Relaxed structures: Fm-3m PbS(110) on I4/mmm CsAuCl3(112)

3 cells of PbS(110) on 1 of CsAuCl3(112), with [1-1-2] along [11-1]; the film is strained by +2.7% and +0.6% in the plane and −1.2% along its normal. The learned potential PET-MAD placed the film on the substrate, for up to three pairs of terminations. DFT then relaxed up to 6 Å on each side of the interface, with the rest of the substrate held and the rest of the film rigid, and the same atoms of each slab alone.

The interface (12 Au, 36 Cl, 12 Cs, 33 Pb and 33 S atoms), relaxed in r2SCAN+rVV10:
126
Lattice="7.4756 0 0 0 10.3613 0 0 0 57.6" pbc="T T F"
Cl 6.343 5.174 6.532
Cl 2.501 0 6.555
Au 4.325 0 8.018
Cl 4.383 2.367 8.023
Au 4.557 5.177 7.986
Cl 4.383 7.991 8.027
Cs 0.665 2.608 8.262
Cs 0.665 7.751 8.257
Cl 2.778 5.175 9.474
Cl 6.052 0.001 9.605
Cl 6.422 5.183 10.214
Cl 2.251 10.356 10.281
Au 0.59 0 11.879
Cs 4.328 2.59 11.879
Cl 0.59 2.828 11.879
Au 0.59 5.181 11.879
Cl 0.59 7.533 11.879
Cs 4.328 7.771 11.879
Cl 6.399 0 13.481
Cl 2.221 5.181 13.575
Cl 2.55 0 13.918
Cl 5.847 5.181 14.011
Au 4.181 0 15.614
Cl 4.181 2.353 15.614
Cs 0.443 2.59 15.614
Au 4.181 5.181 15.614
Cs 0.443 7.771 15.614
Cl 4.181 8.009 15.614
Cl 2.514 5.181 17.216
Cl 5.811 0 17.31
Cl 1.962 0 17.746
Cl 6.14 5.181 17.653
Au 0.295 0 19.349
Cs 4.033 2.59 19.349
Cl 0.295 2.828 19.349
Au 0.295 5.181 19.349
Cl 0.295 7.533 19.349
Cs 4.033 7.771 19.349
Cl 6.104 0 20.951
Cl 1.925 5.181 21.045
Cl 2.255 0 21.388
Cl 5.552 5.181 21.481
Cl 3.891 7.965 23.013
Au 3.898 10.353 23.049
Cl 3.919 2.373 23.082
Cs 0.23 2.627 23.091
Cs 0.154 7.685 23.107
Au 4.002 5.158 23.188
Cl 5.58 10.336 24.682
Cl 2.383 5.132 24.821
Cl 1.621 0.34 25.621
Cl 6.58 4.899 25.709
Cs 3.512 7.986 26.441
Cs 4.129 2.647 26.715
Au 7.301 0.051 27.027
Cl 7.274 7.546 27.58
Au 7.446 5.268 27.951
Cl 0.572 3.002 28.149
Cl 5.384 10.174 28.299
Cl 4.036 5.543 28.491
S 0.312 5.678 30.247
Pb 7.449 0.78 30.411
Pb 5.01 7.636 30.352
S 2.739 9.209 30.417
Pb 2.691 4.077 30.461
S 5.201 2.369 30.561
Pb 1.457 7.648 32.231
Pb 3.852 0.627 32.322
Pb 6.36 4.079 32.322
S 3.884 5.836 32.31
S 6.413 9.305 32.318
S 1.323 2.306 32.409
Pb 0.082 0.661 34.493
S 5.245 2.332 34.533
Pb 2.538 4.126 34.541
Pb 5.113 7.544 34.531
S 2.7 9.113 34.49
S 0.247 5.761 34.607
Pb 3.898 0.61 36.554
S 1.406 2.337 36.554
Pb 6.39 4.064 36.554
S 3.898 5.791 36.554
Pb 1.406 7.518 36.554
S 6.39 9.245 36.554
Pb 0.16 0.61 38.63
S 5.144 2.337 38.63
Pb 2.652 4.064 38.63
S 0.16 5.791 38.63
Pb 5.144 7.518 38.63
S 2.652 9.245 38.63
Pb 3.898 0.61 40.706
S 1.406 2.337 40.706
Pb 6.39 4.064 40.706
S 3.898 5.791 40.706
Pb 1.406 7.518 40.706
S 6.39 9.245 40.706
Pb 0.16 0.61 42.782
S 5.144 2.337 42.782
Pb 2.652 4.064 42.782
S 0.16 5.791 42.782
Pb 5.144 7.518 42.782
S 2.652 9.245 42.782
Pb 3.898 0.61 44.858
S 1.406 2.337 44.858
Pb 6.39 4.064 44.858
S 3.898 5.791 44.858
Pb 1.406 7.518 44.858
S 6.39 9.245 44.858
S 5.287 2.246 46.839
S 0.303 5.7 46.839
S 2.795 9.154 46.839
Pb 0.051 0.678 46.86
Pb 2.543 4.131 46.86
Pb 5.035 7.585 46.86
Pb 3.836 0.656 49.145
Pb 6.328 4.11 49.145
Pb 1.344 7.564 49.145
S 1.325 2.37 49.213
S 3.817 5.824 49.213
S 6.308 9.278 49.213
Pb 7.381 0.763 51.029
S 5.22 2.297 50.964
Pb 2.398 4.217 51.029
S 0.237 5.751 50.964
Pb 4.889 7.671 51.029
S 2.728 9.204 50.964

The strained slab of Fm-3m PbS(110) alone (33 Pb and 33 S atoms), relaxed in r2SCAN+rVV10:
66
Lattice="7.4756 0 0 0 10.3613 0 0 0 34.56" pbc="T T F"
Pb 7.365 0.781 6.976
S 5.208 2.31 7.04
Pb 2.381 4.234 6.978
S 0.224 5.765 7.041
Pb 4.874 7.688 6.978
S 2.717 9.219 7.041
S 1.326 2.373 8.786
S 3.817 5.827 8.786
S 6.31 9.282 8.785
Pb 3.803 0.683 8.851
Pb 6.293 4.135 8.851
Pb 1.311 7.59 8.851
Pb 0.049 0.676 11.124
Pb 2.541 4.13 11.124
S 0.314 5.701 11.15
Pb 5.032 7.584 11.123
S 5.298 2.248 11.151
S 2.806 9.156 11.15
Pb 3.902 0.608 13.127
S 1.41 2.334 13.127
Pb 6.394 4.061 13.127
S 3.902 5.788 13.127
Pb 1.41 7.515 13.127
S 6.394 9.242 13.127
Pb 0.165 0.608 15.203
S 5.148 2.334 15.203
Pb 2.656 4.061 15.203
S 0.165 5.788 15.203
Pb 5.148 7.515 15.203
S 2.656 9.242 15.203
Pb 3.902 0.608 17.279
S 1.41 2.334 17.279
Pb 6.394 4.061 17.279
S 3.902 5.788 17.279
Pb 1.41 7.515 17.279
S 6.394 9.242 17.279
Pb 0.165 0.608 19.355
S 5.148 2.334 19.355
Pb 2.656 4.061 19.355
S 0.165 5.788 19.355
Pb 5.148 7.515 19.355
S 2.656 9.242 19.355
Pb 3.902 0.608 21.43
S 1.41 2.334 21.43
Pb 6.394 4.061 21.43
S 3.902 5.788 21.43
Pb 1.41 7.515 21.43
S 6.394 9.242 21.43
Pb 0.056 0.675 23.432
S 5.291 2.244 23.411
Pb 2.547 4.129 23.432
S 0.308 5.698 23.411
Pb 5.039 7.583 23.432
S 2.8 9.151 23.411
Pb 3.841 0.653 25.718
Pb 6.333 4.107 25.718
Pb 1.349 7.561 25.718
S 1.329 2.368 25.786
S 3.821 5.821 25.786
S 6.313 9.275 25.786
S 5.225 2.294 27.536
S 0.241 5.748 27.536
S 2.733 9.202 27.536
Pb 7.386 0.761 27.602
Pb 2.402 4.215 27.602
Pb 4.894 7.668 27.602
